Relaxed structures: P63/mmc Ti(10-11) on Fm-3m ScAs(100)

3 cells of Ti(10-11) on 3 of ScAs(100), with [2-1-1-3] along [001]; the film is strained by +1.1% and −4.4% in the plane and +2.0% along its normal. The learned potential PET-MAD placed the film on the substrate, for up to three pairs of terminations. DFT then relaxed up to 6 Å on each side of the interface, with the rest of the substrate held and the rest of the film rigid, and the same atoms of each slab alone.

The interface (As15Sc15Ti36), relaxed in r2SCAN+rVV10:
66
Lattice="3.868 3.868 0 -7.7361 3.868 0 0 0 38.4" pbc="T T F"
As -1.932 1.936 6.868
As 1.936 1.936 6.868
As -1.932 5.804 6.868
Sc -0.002 0.005 7.049
Sc -3.87 3.873 7.049
Sc -0.002 3.873 7.049
As -0.001 0.001 9.688
Sc -1.934 1.936 9.666
Sc 1.934 1.936 9.666
As -3.869 3.869 9.688
As -0.001 3.869 9.688
Sc -1.934 5.804 9.666
Sc 0 0 12.406
As -1.934 1.934 12.406
As 1.934 1.934 12.406
Sc -3.868 3.868 12.406
Sc 0 3.868 12.406
As -1.934 5.802 12.406
Sc -1.927 1.941 15.128
As -3.881 3.863 15.121
As 0.011 3.871 15.13
Sc -5.801 5.799 15.096
Sc -1.939 5.784 15.115
As -3.864 7.728 15.098
Sc -3.903 3.791 17.72
Sc -0.001 3.934 17.741
Sc -3.849 7.718 17.677
As -1.835 1.905 18.053
As -2.014 5.796 18.181
As 1.922 1.927 18.288
Ti 2.123 3.946 20.155
Ti -3.903 5.625 20.202
Ti 0.02 2.206 20.269
Ti -2.723 2.776 20.328
Ti -5.954 3.812 20.272
Ti -1.048 4.996 20.551
Ti -5.645 5.806 22.39
Ti -4.247 3.265 22.451
Ti 0.942 4.622 22.486
Ti -0.179 0.392 22.572
Ti -1.368 3.082 22.716
Ti -2.756 5.673 22.742
Ti 0.526 2.603 24.684
Ti -5.939 3.915 24.671
Ti -0.786 5.197 24.672
Ti -1.858 1.173 24.994
Ti -3.147 3.752 24.994
Ti -4.436 6.331 24.994
Ti 0.129 0.709 26.934
Ti -1.16 3.287 26.934
Ti -2.45 5.866 26.934
Ti -3.541 1.868 27.246
Ti 1.616 3.157 27.246
Ti -4.83 4.446 27.246
Ti -1.546 1.416 29.185
Ti -2.836 3.995 29.185
Ti -4.125 6.574 29.185
Ti 1.233 1.25 29.576
Ti -0.056 3.829 29.576
Ti -1.346 6.408 29.576
Ti -3.17 2.162 31.316
Ti 1.987 3.452 31.316
Ti -4.46 4.741 31.316
Ti -0.404 2.026 31.651
Ti -1.693 4.604 31.651
Ti -2.983 7.183 31.651

The strained slab of P63/mmc Ti(10-11) alone (Ti36), relaxed in r2SCAN+rVV10:
36
Lattice="3.868 3.868 0 -7.7361 3.868 0 0 0 25.6" pbc="T T F"
Ti -2.569 2.553 7.07
Ti 2.59 3.842 7.07
Ti -3.855 5.135 7.074
Ti 0.193 2.313 7.45
Ti -6.251 3.604 7.442
Ti -1.095 4.892 7.448
Ti -4.189 3.303 9.221
Ti 0.968 4.591 9.221
Ti -5.479 5.878 9.223
Ti -0.119 0.5 9.575
Ti -1.41 3.08 9.575
Ti -2.697 5.661 9.576
Ti 0.558 2.632 11.514
Ti -5.888 3.921 11.516
Ti -0.731 5.211 11.515
Ti -1.828 1.199 11.832
Ti -3.118 3.778 11.832
Ti -4.407 6.356 11.832
Ti 0.159 0.734 13.772
Ti -1.131 3.313 13.772
Ti -2.42 5.892 13.772
Ti -3.512 1.893 14.083
Ti 1.646 3.183 14.083
Ti -4.801 4.472 14.083
Ti -1.517 1.442 16.023
Ti -2.806 4.021 16.023
Ti -4.096 6.599 16.023
Ti 1.262 1.276 16.414
Ti -0.027 3.855 16.414
Ti -1.316 6.433 16.414
Ti -3.141 2.188 18.154
Ti 2.017 3.477 18.154
Ti -4.43 4.767 18.154
Ti -0.375 2.051 18.489
Ti -1.664 4.63 18.489
Ti -2.953 7.209 18.489
